Relaxed structures from a DFT study of these cases:
- bis(tert-butylimido)bis(dimethylamido)molybdenum adsorbed on a full inhibitor layer of (dimethylamino)trimethylsilane (bound by SiMe3(NMe2) → SiC5H14N* + ½ H2; 2.0 per nm²) on bare W(110)
- the reaction [C5H14NSi]* + Mo(NtBu)2(NMe2)2 → NMe2* + [C5H14NSi]Mo(NtBu)2(NMe2)* (Mo(NtBu)2(NMe2)2 = bis(tert-butylimido)bis(dimethylamido)molybdenum) at a full inhibitor layer of (dimethylamino)trimethylsilane (bound by SiMe3(NMe2) → SiC5H14N* + ½ H2; 2.0 per nm²) on bare W(110)
- the reaction Mo(NtBu)2(NMe2)2 → Mo(NtBu)2(NMe2)* + NMe2* (Mo(NtBu)2(NMe2)2 = bis(tert-butylimido)bis(dimethylamido)molybdenum) at a full inhibitor layer of (dimethylamino)trimethylsilane (bound by SiMe3(NMe2) → SiC5H14N* + ½ H2; 2.0 per nm²) on bare W(110)
- the reaction Mo(NtBu)2(NMe2)2 → Mo(NtBu)(NMe2)2* + NtBu* (Mo(NtBu)2(NMe2)2 = bis(tert-butylimido)bis(dimethylamido)molybdenum) at a full inhibitor layer of (dimethylamino)trimethylsilane (bound by SiMe3(NMe2) → SiC5H14N* + ½ H2; 2.0 per nm²) on bare W(110)
- bis(tert-butylimido)bis(dimethylamido)molybdenum adsorbed on a full inhibitor layer of (dimethylamino)trimethylsilane (bound by SiMe3(NMe2) → SiC5H14N* + ½ H2; 2.0 per nm²), less one molecule per cell, on bare W(110)
- the reaction Mo(NtBu)2(NMe2)2 → Mo(NtBu)2(NMe2)* + NMe2* (Mo(NtBu)2(NMe2)2 = bis(tert-butylimido)bis(dimethylamido)molybdenum) at a full inhibitor layer of (dimethylamino)trimethylsilane (bound by SiMe3(NMe2) → SiC5H14N* + ½ H2; 2.0 per nm²), less one molecule per cell, on bare W(110)

They can include metastable forms and reference structures, such as a clean host or a free molecule. Learned potentials proposed many of the starting structures, and made any amorphous part.

A slab (C27H72MoN7Si3W84), relaxed in r2SCAN+rVV10 with the first 42 atoms held:
194
Lattice="12.9382 0 0 -5.9863 11.47 0 0 0 30" pbc="T T F"
W 3.862 0.273 6
W 11.586 0.819 6
W 6.373 1.365 6
W 1.159 1.912 6
W 8.883 2.458 6
W 3.669 3.004 6
W -1.545 3.55 6
W 6.179 4.096 6
W 0.965 4.643 6
W 8.69 5.189 6
W 3.476 5.735 6
W -1.738 6.281 6
W 5.986 6.827 6
W 0.772 7.374 6
W 8.497 7.92 6
W 3.283 8.466 6
W -1.931 9.012 6
W 5.793 9.558 6
W 0.579 10.104 6
W -4.635 10.651 6
W 3.09 11.197 6
W 0 0 8.235
W 7.724 0.546 8.235
W 2.51 1.092 8.235
W 10.235 1.639 8.235
W 5.021 2.185 8.235
W -0.193 2.731 8.235
W 7.531 3.277 8.235
W 2.317 3.823 8.235
W 10.042 4.37 8.235
W 4.828 4.916 8.235
W -0.386 5.462 8.235
W 7.338 6.008 8.235
W 2.124 6.554 8.235
W -3.09 7.101 8.235
W 4.635 7.647 8.235
W -0.579 8.193 8.235
W 7.145 8.739 8.235
W 1.931 9.285 8.235
W -3.283 9.832 8.235
W 4.441 10.378 8.235
W -0.772 10.924 8.235
W 5.805 9.546 10.442
W 3.869 0.269 10.474
W 11.587 0.824 10.468
W 6.369 1.378 10.467
W 1.168 1.918 10.478
W 8.883 2.46 10.488
W 3.669 2.986 10.471
W -1.54 3.551 10.465
W 6.183 4.112 10.473
W 0.956 4.641 10.474
W 8.684 5.182 10.487
W 3.472 5.726 10.463
W -1.745 6.264 10.483
W 5.98 6.829 10.467
W 0.776 7.387 10.48
W 8.489 7.906 10.475
W 3.281 8.472 10.478
W -1.933 9.014 10.464
W 0.585 10.111 10.489
W -4.623 10.669 10.475
W 3.073 11.187 10.473
W 0.027 0.029 12.606
W 10.279 1.654 12.61
W 5.063 2.175 12.607
W 2.294 3.864 12.632
W 4.783 4.921 12.609
W -0.407 5.47 12.638
W 2.119 6.584 12.623
W -3.114 7.086 12.628
W 4.591 7.671 12.601
W -0.593 8.185 12.619
W 7.132 8.771 12.602
W -3.274 9.818 12.61
W 4.437 10.352 12.615
W -0.743 10.917 12.615
W 7.769 0.516 12.678
W -0.18 2.711 12.685
W 7.553 3.26 12.666
W 9.988 4.38 12.728
W 7.293 6.059 12.726
W 2.515 1.08 12.759
W 1.878 9.243 12.815
C 9.448 0.263 14.295
C 0.791 3.575 14.535
H 4.311 10.919 14.465
H 1.846 4.039 14.612
H 10.003 1.136 14.742
H 7.883 3.316 14.719
C 8.914 3.811 14.652
H 0.226 4.386 15.035
H 4.623 1.508 15.101
H 5.048 5.807 15.119
N 7.141 6.115 15.108
H -2.908 7.371 15.092
N 2.536 1.242 15.151
H 9.516 3.074 15.2
H 7.846 8.119 15.184
N 1.813 9.378 15.211
H 12.395 0.211 15.315
H 6.087 7.934 15.314
H -0.202 10.048 15.347
H 3.715 3.005 15.359
H 6.006 4.337 15.401
H 0.008 8.29 15.385
H -4.257 10.766 15.425
H 2.149 7.309 15.453
H 3.617 8.295 15.521
H -2.493 10.855 15.451
C 3.755 1.946 15.615
C 5.945 5.404 15.619
C 7.049 7.504 15.613
H 6.393 0.923 15.678
Si 1.055 2.145 15.713
Si 8.652 5.314 15.706
C 0.427 9.244 15.729
Si 2.475 11.009 15.71
C 2.57 8.251 15.821
C -3.411 11.361 15.766
H -1.969 6.13 15.891
C -2.951 6.606 15.883
C -0.329 0.953 16.09
H 11.697 1.541 16.232
C 7.158 0.667 16.408
H 7.66 1.595 16.703
H 3.896 1.826 16.697
H 5.833 5.557 16.7
H 7.12 7.534 16.71
H -3.087 7.142 16.83
H 0.423 9.257 16.83
H 4.578 10.171 16.782
H 2.488 8.275 16.916
H -3.419 11.431 16.865
H -0.123 0.428 17.029
C 3.684 10.706 17.111
H 6.696 0.231 17.298
C 1.475 2.859 17.409
H 2.187 3.687 17.364
H 9.997 0.203 17.504
H 7.562 3.945 17.523
C 8.329 4.722 17.473
H -0.277 7.04 17.465
H -0.689 5.329 17.655
H 0.558 3.242 17.864
H 9.255 4.286 17.865
H 3.231 10.149 17.936
H 0.953 5.891 18.019
H 3.302 6.301 18.026
H 1.877 2.101 18.09
C -0.105 6.152 18.074
H 4.943 8.182 18.068
H 8.042 5.529 18.154
H 4.522 5.209 18.708
H 6.199 7.174 18.812
C 3.727 5.919 18.956
H -2.154 7.734 19.019
C 5.348 7.829 19.018
H -2.629 6.035 19.188
H 5.826 0.187 19.254
H 8.178 0.638 19.436
H 2.945 5.387 19.501
C -0.515 6.41 19.525
C -1.991 6.821 19.595
H 5.701 8.692 19.585
C 4.279 7.067 19.807
H -0.802 10.087 19.787
H -0.908 4.33 20.008
C -0.09 10.877 20.026
N 0.269 7.49 20.063
N 1.256 10.339 20.091
N 3.227 7.98 20.181
H 0.762 4.845 20.316
H 3.256 10.951 20.257
C 2.252 11.379 20.256
C -0.284 5.152 20.37
H -2.283 7.008 20.63
Mo 1.597 8.474 20.645
H 5.69 5.795 20.857
H -0.393 11.341 20.977
C 4.893 6.503 21.096
H 8.095 0.46 21.197
H -0.535 5.344 21.415
H 4.129 5.99 21.683
H 5.314 7.307 21.702
N 1.536 8.321 22.604
H -0.509 7.869 22.703
H 3.58 8.706 22.876
C 0.351 7.971 23.362
C 2.697 8.454 23.461
H 0.497 7.022 23.9
H 2.894 7.518 24.004
H 0.123 8.74 24.113
H 2.542 9.241 24.211

A slab (C27H72MoN7Si3W84), relaxed in r2SCAN+rVV10 with the first 42 atoms held:
194
Lattice="12.9382 0 0 -5.9863 11.47 0 0 0 30" pbc="T T F"
W 3.862 0.273 6
W 11.586 0.819 6
W 6.373 1.365 6
W 1.159 1.912 6
W 8.883 2.458 6
W 3.669 3.004 6
W -1.545 3.55 6
W 6.179 4.096 6
W 0.965 4.643 6
W 8.69 5.189 6
W 3.476 5.735 6
W -1.738 6.281 6
W 5.986 6.827 6
W 0.772 7.374 6
W 8.497 7.92 6
W 3.283 8.466 6
W -1.931 9.012 6
W 5.793 9.558 6
W 0.579 10.104 6
W -4.635 10.651 6
W 3.09 11.197 6
W 0 0 8.235
W 7.724 0.546 8.235
W 2.51 1.092 8.235
W 10.235 1.639 8.235
W 5.021 2.185 8.235
W -0.193 2.731 8.235
W 7.531 3.277 8.235
W 2.317 3.823 8.235
W 10.042 4.37 8.235
W 4.828 4.916 8.235
W -0.386 5.462 8.235
W 7.338 6.008 8.235
W 2.124 6.554 8.235
W -3.09 7.101 8.235
W 4.635 7.647 8.235
W -0.579 8.193 8.235
W 7.145 8.739 8.235
W 1.931 9.285 8.235
W -3.283 9.832 8.235
W 4.441 10.378 8.235
W -0.772 10.924 8.235
W 5.805 9.546 10.445
W 3.867 0.27 10.476
W 11.584 0.82 10.466
W 6.367 1.378 10.466
W 1.168 1.917 10.477
W 8.882 2.459 10.486
W 3.67 2.985 10.469
W -1.539 3.553 10.464
W 6.186 4.115 10.473
W 0.956 4.642 10.471
W 8.686 5.184 10.487
W 3.474 5.727 10.462
W -1.744 6.268 10.48
W 5.983 6.83 10.469
W 0.774 7.386 10.482
W 8.49 7.907 10.478
W 3.282 8.471 10.477
W -1.933 9.016 10.467
W 0.582 10.111 10.488
W -4.623 10.669 10.479
W 3.071 11.184 10.471
W 0.025 0.03 12.61
W 10.266 1.648 12.61
W 5.059 2.177 12.602
W 2.3 3.867 12.621
W 4.79 4.925 12.607
W 2.131 6.585 12.62
W -3.104 7.083 12.624
W 4.6 7.669 12.606
W -0.587 8.184 12.62
W 7.134 8.771 12.606
W -3.275 9.826 12.615
W 4.436 10.354 12.616
W -0.75 10.919 12.625
W 7.759 0.509 12.669
W -0.193 2.704 12.662
W 7.554 3.261 12.665
W 9.994 4.376 12.721
W -0.396 5.457 12.651
W 7.304 6.057 12.74
W 2.508 1.094 12.776
W 1.884 9.235 12.816
C 9.397 0.27 14.3
C 0.713 3.664 14.465
H 4.218 10.9 14.495
C 8.959 3.79 14.646
H 1.782 4.093 14.576
H 7.908 3.342 14.718
H 9.951 1.126 14.767
H 0.158 4.488 14.965
H -2.756 7.344 15.045
N 7.224 6.1 15.133
N 2.472 1.358 15.168
H 4.55 1.736 15.197
H 9.538 3.036 15.194
H 5.134 5.801 15.242
N 1.91 9.323 15.194
H 12.355 0.19 15.269
H 6.182 7.925 15.332
H 7.945 8.094 15.278
H 3.56 3.181 15.382
H 6.089 4.316 15.391
H 2.635 7.354 15.436
H 3.892 8.597 15.449
H -0.199 9.582 15.391
H 0.371 7.914 15.502
H -4.247 10.855 15.463
H -2.491 11.023 15.549
H 5.954 0.369 15.556
Si 0.93 2.21 15.647
C 3.639 2.13 15.661
Si 8.755 5.307 15.694
C 6.052 5.37 15.67
C 7.127 7.48 15.662
Si 2.324 11.038 15.663
C 2.547 0.025 15.82
C -2.837 6.594 15.848
C 2.88 8.364 15.783
C 0.597 8.948 15.783
H -1.862 6.103 15.894
C -0.409 0.964 16.023
H 11.591 1.511 16.15
C 6.801 0.503 16.226
H 7.03 1.573 16.242
H 3.734 2.038 16.752
H 6.008 5.466 16.76
H -2.987 7.153 16.779
H 7.151 7.483 16.763
H 2.496 0.122 16.915
H 2.827 8.391 16.877
H 0.634 9.021 16.881
H -0.181 0.478 16.979
H 4.398 10.518 16.99
H 6.525 0.191 17.239
C 3.418 10.957 17.187
C 1.218 2.979 17.345
H 1.911 3.819 17.327
H 9.57 0.511 17.54
C 8.506 4.736 17.48
H 7.778 3.927 17.571
H 0.255 3.358 17.705
H 3.931 4.992 17.668
H 4.104 6.754 17.698
H 9.464 4.352 17.85
H 0.052 6.758 17.787
H 2.517 6.021 17.982
H 2.951 10.398 18.004
H 1.573 2.255 18.085
H 8.205 5.545 18.153
C 3.588 5.908 18.156
H -1.315 5.744 18.277
H -1.27 8.841 18.377
C -0.411 6.245 18.632
H -2.653 7.874 18.922
H 0.284 5.49 19.002
C -1.705 8.319 19.233
H 5.852 4.975 19.406
H 5.85 6.748 19.467
H 7.949 0.321 19.629
C 3.882 5.857 19.656
C -0.751 7.235 19.749
H 3.681 3.701 19.839
C 5.398 5.846 19.885
H 4.244 11.138 19.912
H -1.906 9.048 20.02
H 2.173 4.598 20.094
N 0.448 7.866 20.233
H 0.654 10.716 20.172
C 3.249 4.605 20.275
N 3.331 7.03 20.288
C 1.65 11.087 20.414
N 2.587 9.986 20.511
H -2.312 5.974 20.578
H 4.638 9.582 20.668
C 3.954 10.431 20.701
C -1.407 6.484 20.916
Mo 2.07 8.117 20.863
H 5.624 5.811 20.953
H -0.715 5.743 21.322
H 7.577 0.186 21.353
H 3.418 4.59 21.353
H -1.675 7.178 21.714
H 4.083 10.939 21.668
N 1.969 7.779 22.796
H 3.813 6.807 22.984
H 0.071 8.659 22.96
C 2.96 7.09 23.597
C 0.808 8.151 23.58
H 0.334 7.265 24.027
H 2.535 6.184 24.053
H 3.317 7.73 24.416
H 1.088 8.825 24.401

A slab (C15H42N3Si3W84), relaxed in r2SCAN+rVV10 with the first 42 atoms held:
147
Lattice="12.9382 0 0 -5.9863 11.47 0 0 0 25" pbc="T T F"
W 3.862 0.273 6
W 11.586 0.819 6
W 6.373 1.365 6
W 1.159 1.912 6
W 8.883 2.458 6
W 3.669 3.004 6
W -1.545 3.55 6
W 6.179 4.096 6
W 0.965 4.643 6
W 8.69 5.189 6
W 3.476 5.735 6
W -1.738 6.281 6
W 5.986 6.827 6
W 0.772 7.374 6
W 8.497 7.92 6
W 3.283 8.466 6
W -1.931 9.012 6
W 5.793 9.558 6
W 0.579 10.104 6
W -4.635 10.651 6
W 3.09 11.197 6
W 0 0 8.235
W 7.724 0.546 8.235
W 2.51 1.092 8.235
W 10.235 1.639 8.235
W 5.021 2.185 8.235
W -0.193 2.731 8.235
W 7.531 3.277 8.235
W 2.317 3.823 8.235
W 10.042 4.37 8.235
W 4.828 4.916 8.235
W -0.386 5.462 8.235
W 7.338 6.008 8.235
W 2.124 6.554 8.235
W -3.09 7.101 8.235
W 4.635 7.647 8.235
W -0.579 8.193 8.235
W 7.145 8.739 8.235
W 1.931 9.285 8.235
W -3.283 9.832 8.235
W 4.441 10.378 8.235
W -0.772 10.924 8.235
W -1.533 3.557 10.448
W 3.869 0.268 10.473
W 11.588 0.818 10.476
W 6.371 1.376 10.468
W 1.161 1.898 10.489
W 8.879 2.461 10.476
W 3.661 2.991 10.47
W 6.179 4.095 10.454
W 0.96 4.636 10.474
W 8.694 5.202 10.485
W 3.473 5.733 10.461
W -1.742 6.272 10.484
W 5.976 6.832 10.464
W 0.774 7.383 10.488
W 8.502 7.925 10.465
W 3.279 8.468 10.487
W -1.942 8.992 10.482
W 5.813 9.562 10.459
W 0.579 10.104 10.492
W -4.62 10.663 10.475
W 3.069 11.181 10.467
W 10.223 1.657 12.558
W 5.078 2.185 12.592
W 2.326 3.826 12.614
W 4.809 4.908 12.615
W -0.408 5.438 12.642
W 7.274 6.044 12.565
W 2.118 6.543 12.628
W 4.604 7.662 12.62
W -0.605 8.17 12.622
W 7.127 8.786 12.606
W -3.3 9.817 12.604
W 4.424 10.359 12.622
W -0.75 10.908 12.621
W 0.008 0.044 12.721
W 7.753 0.517 12.667
W -0.172 2.731 12.655
W 7.546 3.295 12.699
W 10.009 4.363 12.67
W 2.568 1.092 12.764
W -3.135 7.086 12.803
W 1.882 9.225 12.813
C 9.435 0.28 14.284
H 4.324 10.965 14.468
C -0.215 1.332 14.619
C 9.001 3.837 14.629
H 9.942 1.179 14.718
H -0.127 2.469 14.688
H 7.901 3.962 14.825
H 11.759 1.134 15.105
H 9.276 2.901 15.134
H 7.317 6.266 15.105
H 7.65 8.005 15.11
N 2.698 1.212 15.194
H 4.15 2.757 15.206
N 9.387 6.792 15.186
N 1.939 9.376 15.238
H 4.646 0.438 15.311
H 2.482 3.331 15.316
H -0.681 5.38 15.369
H 2.515 7.357 15.445
H 3.866 8.492 15.441
H -0.14 9.778 15.42
H -2.609 10.694 15.442
C 7.97 7.048 15.525
H 0.322 8.071 15.502
H 6.499 1.137 15.58
C 3.171 2.545 15.646
H -2.987 8.771 15.605
H -4.886 9.905 15.573
C 3.662 0.231 15.737
H -1.677 7.596 15.708
Si 2.464 11.056 15.71
Si 9.765 5.11 15.756
C 2.846 8.338 15.797
C 0.604 9.082 15.809
Si 1.051 0.875 15.878
C -2.726 7.766 15.932
C -1.349 4.937 16.114
H -1.109 3.872 16.169
C 7.116 0.708 16.368
C -5.093 10.571 16.409
H 7.816 7.065 16.612
H 3.255 2.581 16.74
H 6.808 10.4 16.713
H 3.725 0.298 16.834
H 7.636 1.536 16.864
H 2.827 8.351 16.894
H 0.624 9.128 16.909
H 4.539 10.28 16.911
H -2.898 7.686 17.016
H 6.485 0.224 17.116
H -1.121 5.378 17.09
C 3.669 10.893 17.148
H 0.852 2.971 17.269
H -4.446 10.319 17.252
H 10.012 0.426 17.403
C 0.82 1.894 17.442
H 7.877 4.78 17.399
C 8.964 4.87 17.448
H -0.165 1.654 17.856
H 9.351 3.932 17.861
H 3.199 10.48 18.045
H 1.557 1.651 18.213
H 9.212 5.657 18.166

A slab (C27H72MoN7Si3W84), relaxed in r2SCAN+rVV10 with the first 42 atoms held:
194
Lattice="12.9382 0 0 -5.9863 11.47 0 0 0 30" pbc="T T F"
W 3.862 0.273 6
W 11.586 0.819 6
W 6.373 1.365 6
W 1.159 1.912 6
W 8.883 2.458 6
W 3.669 3.004 6
W -1.545 3.55 6
W 6.179 4.096 6
W 0.965 4.643 6
W 8.69 5.189 6
W 3.476 5.735 6
W -1.738 6.281 6
W 5.986 6.827 6
W 0.772 7.374 6
W 8.497 7.92 6
W 3.283 8.466 6
W -1.931 9.012 6
W 5.793 9.558 6
W 0.579 10.104 6
W -4.635 10.651 6
W 3.09 11.197 6
W 0 0 8.235
W 7.724 0.546 8.235
W 2.51 1.092 8.235
W 10.235 1.639 8.235
W 5.021 2.185 8.235
W -0.193 2.731 8.235
W 7.531 3.277 8.235
W 2.317 3.823 8.235
W 10.042 4.37 8.235
W 4.828 4.916 8.235
W -0.386 5.462 8.235
W 7.338 6.008 8.235
W 2.124 6.554 8.235
W -3.09 7.101 8.235
W 4.635 7.647 8.235
W -0.579 8.193 8.235
W 7.145 8.739 8.235
W 1.931 9.285 8.235
W -3.283 9.832 8.235
W 4.441 10.378 8.235
W -0.772 10.924 8.235
W -1.544 3.552 10.446
W 5.8 9.549 10.442
W 3.869 0.273 10.472
W 11.594 0.834 10.483
W 6.367 1.377 10.46
W 1.176 1.917 10.482
W 8.883 2.459 10.48
W 3.659 2.983 10.48
W 6.188 4.115 10.479
W 0.956 4.622 10.488
W 8.676 5.185 10.486
W 3.466 5.724 10.474
W -1.746 6.267 10.462
W 5.977 6.825 10.467
W 0.781 7.393 10.48
W 8.488 7.908 10.469
W 3.272 8.462 10.485
W -1.933 9.022 10.459
W 0.586 10.107 10.485
W -4.623 10.675 10.474
W 3.077 11.182 10.466
W 10.243 1.636 12.59
W 5.054 2.168 12.596
W 4.85 4.923 12.596
W -0.462 5.435 12.574
W -3.092 7.098 12.593
W 4.62 7.66 12.614
W -0.598 8.195 12.603
W 7.135 8.742 12.585
W -3.263 9.815 12.596
W 4.402 10.346 12.605
W -0.746 10.92 12.612
W -5.964 11.46 12.593
W 7.75 0.515 12.653
W 7.559 3.259 12.671
W 2.254 3.819 12.692
W 9.991 4.38 12.692
W 2.153 6.535 12.685
W 2.509 1.117 12.787
W -0.219 2.702 12.805
W 7.346 6.054 12.78
W 1.865 9.216 12.826
C 9.395 0.282 14.311
N 2.234 5.173 14.438
H 4.114 10.849 14.525
C 9.025 3.71 14.61
H 7.923 3.434 14.73
H 4.28 4.616 14.722
H 9.988 1.095 14.786
H 0.173 5.263 14.905
H 6.719 10.424 14.926
C -0.386 2.368 14.987
H 9.527 2.883 15.126
N 2.384 0.978 15.181
C 3.501 5.286 15.156
H 3.869 6.308 15.191
H -2.126 6.918 15.241
H 8.686 8.034 15.216
N 1.814 9.512 15.246
H -3.546 10.325 15.212
H 5.893 0.752 15.289
H 4.181 2.111 15.286
H 11.543 2.082 15.316
N 7.63 6.19 15.251
H -0.253 3.365 15.415
C 1.148 5.291 15.412
H 6.927 8.166 15.402
H -0.289 9.777 15.363
H -1.977 11.127 15.397
H 0.255 8.11 15.518
H 2.699 3.021 15.579
H 2.568 7.594 15.568
H 3.808 8.843 15.582
H 6.183 4.692 15.673
H 5.598 6.369 15.668
C 7.813 7.589 15.691
C -3.03 11.176 15.671
Si 2.192 11.239 15.652
C 3.197 2.073 15.764
Si 9.034 5.168 15.763
C 0.485 9.143 15.793
Si 0.684 1.153 15.856
C 2.789 8.604 15.895
C 6.841 10.936 15.892
C 6.418 5.72 15.956
C -2.391 6.224 16.043
H 1.212 6.23 15.969
C 6.657 0.77 16.063
H 6.96 1.815 16.184
H 1.179 4.484 16.157
H 3.423 4.95 16.238
H -1.537 5.554 16.185
H 5.836 11.069 16.303
H 7.383 10.259 16.558
H 3.335 1.942 16.846
H 7.914 7.649 16.784
H -3.116 11.093 16.766
H 0.474 9.228 16.889
H 6.242 0.425 17.017
H 6.529 5.787 17.044
H -2.526 6.783 16.976
H 2.713 8.643 16.988
H 4.042 10.705 17.315
C 3.13 11.301 17.283
H 9.391 0.876 17.471
H 7.897 3.743 17.504
C 8.719 4.461 17.483
C 0.853 1.588 17.676
H 5.178 8.559 17.748
H 9.627 3.934 17.793
H 1.218 2.6 17.869
H 0.067 6.801 17.878
H -0.151 1.521 18.109
H 2.496 10.985 18.117
H 1.485 0.883 18.221
H -0.701 4.399 18.166
H 8.523 5.228 18.239
H 6.58 7.818 18.528
C 5.688 8.42 18.704
Mo 3.412 4.997 18.832
H 6.161 2.426 18.866
C 0.132 6.912 18.961
H 6.215 4.184 19.089
N 1.681 5.047 19.138
N 4.324 6.473 19.128
H 2.999 8.823 19.146
H 5.998 9.398 19.083
C -0.682 4.558 19.246
H 0.935 7.615 19.19
H 3.991 1.245 19.319
N 4.317 3.325 19.34
H -0.814 7.325 19.323
C 5.762 3.264 19.455
H -1.659 4.931 19.562
C 0.421 5.557 19.616
H -0.5 3.596 19.728
C 4.77 7.713 19.707
C 3.693 2.139 19.888
H 2.609 2.227 19.853
C 3.575 8.607 20.047
H 6.072 3.114 20.499
H 3.905 9.554 20.483
H 6.399 6.739 20.756
H 2.921 8.1 20.758
H 4.002 1.982 20.93
C 5.553 7.391 20.986
C 0.495 5.711 21.138
H 1.282 6.417 21.406
H 5.929 8.306 21.45
H -0.457 6.074 21.534
H 0.725 4.751 21.603
H 4.908 6.874 21.698

A slab (C27H72MoN7Si3W84), relaxed in r2SCAN+rVV10 with the first 42 atoms held:
194
Lattice="12.9382 0 0 -5.9863 11.47 0 0 0 30" pbc="T T F"
W 3.862 0.273 6
W 11.586 0.819 6
W 6.373 1.365 6
W 1.159 1.912 6
W 8.883 2.458 6
W 3.669 3.004 6
W -1.545 3.55 6
W 6.179 4.096 6
W 0.965 4.643 6
W 8.69 5.189 6
W 3.476 5.735 6
W -1.738 6.281 6
W 5.986 6.827 6
W 0.772 7.374 6
W 8.497 7.92 6
W 3.283 8.466 6
W -1.931 9.012 6
W 5.793 9.558 6
W 0.579 10.104 6
W -4.635 10.651 6
W 3.09 11.197 6
W 0 0 8.235
W 7.724 0.546 8.235
W 2.51 1.092 8.235
W 10.235 1.639 8.235
W 5.021 2.185 8.235
W -0.193 2.731 8.235
W 7.531 3.277 8.235
W 2.317 3.823 8.235
W 10.042 4.37 8.235
W 4.828 4.916 8.235
W -0.386 5.462 8.235
W 7.338 6.008 8.235
W 2.124 6.554 8.235
W -3.09 7.101 8.235
W 4.635 7.647 8.235
W -0.579 8.193 8.235
W 7.145 8.739 8.235
W 1.931 9.285 8.235
W -3.283 9.832 8.235
W 4.441 10.378 8.235
W -0.772 10.924 8.235
W -1.538 3.556 10.441
W 3.863 0.275 10.473
W 11.587 0.814 10.476
W 6.366 1.375 10.457
W 1.167 1.904 10.495
W 8.879 2.463 10.475
W 3.659 2.984 10.473
W 6.185 4.117 10.477
W 0.967 4.637 10.486
W 8.682 5.186 10.483
W 3.469 5.723 10.483
W -1.746 6.269 10.462
W 5.98 6.832 10.465
W 0.784 7.386 10.49
W 8.488 7.909 10.471
W 3.272 8.459 10.492
W -1.93 9.015 10.457
W 5.812 9.561 10.46
W 0.584 10.103 10.483
W -4.62 10.663 10.474
W 3.075 11.178 10.463
W 7.742 0.512 12.65
W 10.216 1.653 12.551
W 5.06 2.178 12.6
W 4.849 4.909 12.588
W -0.446 5.424 12.589
W -3.095 7.099 12.598
W 4.616 7.65 12.609
W -0.592 8.188 12.603
W 7.127 8.772 12.604
W -3.289 9.812 12.593
W 4.409 10.356 12.622
W -0.741 10.914 12.598
W -0.014 0.037 12.713
W -0.202 2.711 12.654
W 7.56 3.266 12.667
W 2.256 3.819 12.713
W 9.995 4.373 12.71
W 2.168 6.526 12.733
W 2.555 1.102 12.764
W 7.351 6.051 12.756
W 1.871 9.204 12.821
C 9.377 0.307 14.279
N 2.021 5.173 14.482
H 4.201 10.95 14.5
C -0.266 1.338 14.608
C 9.011 3.723 14.635
H 9.905 1.185 14.72
H -0.135 2.466 14.693
H 7.947 3.308 14.718
H -0.122 5.528 14.694
H 11.699 1.165 15.084
H 3.958 4.564 15.055
N 7.447 6.117 15.144
H -3.218 10.095 15.147
H -1.679 10.983 15.145
N 2.619 0.752 15.183
H 4.378 1.926 15.246
H 9.579 2.942 15.156
H 5.372 6.112 15.217
N 1.885 9.475 15.238
C 0.782 5.23 15.264
H -2.303 6.911 15.291
H 6.604 8.029 15.283
H 8.38 8.018 15.282
H 6.054 0.791 15.4
H 6.09 4.502 15.421
H -0.209 9.742 15.409
C 3.1 5.085 15.483
H 2.608 7.544 15.463
H 0.334 8.073 15.529
H 3.876 8.764 15.497
H 2.887 2.784 15.595
C 7.494 7.501 15.649
C -2.69 10.969 15.554
H 0.552 4.271 15.743
C 6.188 5.558 15.682
H 7.103 9.924 15.667
Si 2.296 11.184 15.68
C 3.414 1.856 15.758
Si 8.849 5.166 15.787
C 2.863 8.534 15.831
C 0.57 9.102 15.813
Si 0.941 0.77 15.883
H 3.428 6.054 15.86
H 0.863 5.996 16.048
C -2.625 6.277 16.123
C 6.801 0.718 16.184
H 7.141 1.734 16.406
H 2.772 4.521 16.365
H -1.776 5.64 16.392
C 7.364 10.57 16.501
H -2.624 10.856 16.648
H 7.472 7.524 16.748
H 3.594 1.716 16.833
H 6.114 5.676 16.773
H 2.819 8.542 16.927
H 0.583 9.173 16.91
H -2.845 6.909 16.991
H 6.355 0.31 17.097
H -4.845 10.069 17.141
H 4.307 10.627 17.091
H 6.462 10.726 17.1
C 3.373 11.174 17.219
H 1.33 2.852 17.328
C 0.915 1.848 17.419
H 7.577 3.774 17.445
H 9.607 0.743 17.466
C 8.393 4.499 17.485
H -0.13 1.949 17.729
H 9.269 3.991 17.903
H 5.563 8.369 17.964
H 1.282 7.06 18.142
H 2.854 10.753 18.085
H 1.44 1.351 18.24
H 0.128 4.808 18.196
H 8.099 5.278 18.193
H 7.684 7.393 18.976
H 4.119 8.536 18.969
C 5.209 8.554 18.981
H 4.459 1.016 19.182
Mo 4.266 4.802 19.173
C 1.217 7.095 19.231
C 0.118 4.848 19.288
H 5.541 9.549 19.292
H 6.775 1.938 19.361
N 2.535 5.055 19.382
N 5.319 6.181 19.472
H 0.274 7.574 19.511
H 3.098 2.095 19.569
N 4.979 3.014 19.602
H -0.829 5.291 19.609
H 2.046 7.7 19.604
H 0.176 3.827 19.667
C 4.132 1.858 19.812
C 1.303 5.675 19.8
H 6.968 3.629 19.863
C 5.738 7.479 19.935
C 6.351 2.74 19.983
C 7.271 7.531 19.977
H 7.615 8.495 20.359
H 7.659 6.74 20.621
H 4.176 1.519 20.858
H 6.409 2.411 21.03
C 1.275 5.719 21.332
H 4.085 7.681 21.313
C 5.175 7.711 21.341
H 1.343 4.709 21.739
H 0.35 6.181 21.687
H 2.124 6.293 21.705
H 5.493 8.682 21.729
H 5.519 6.929 22.019
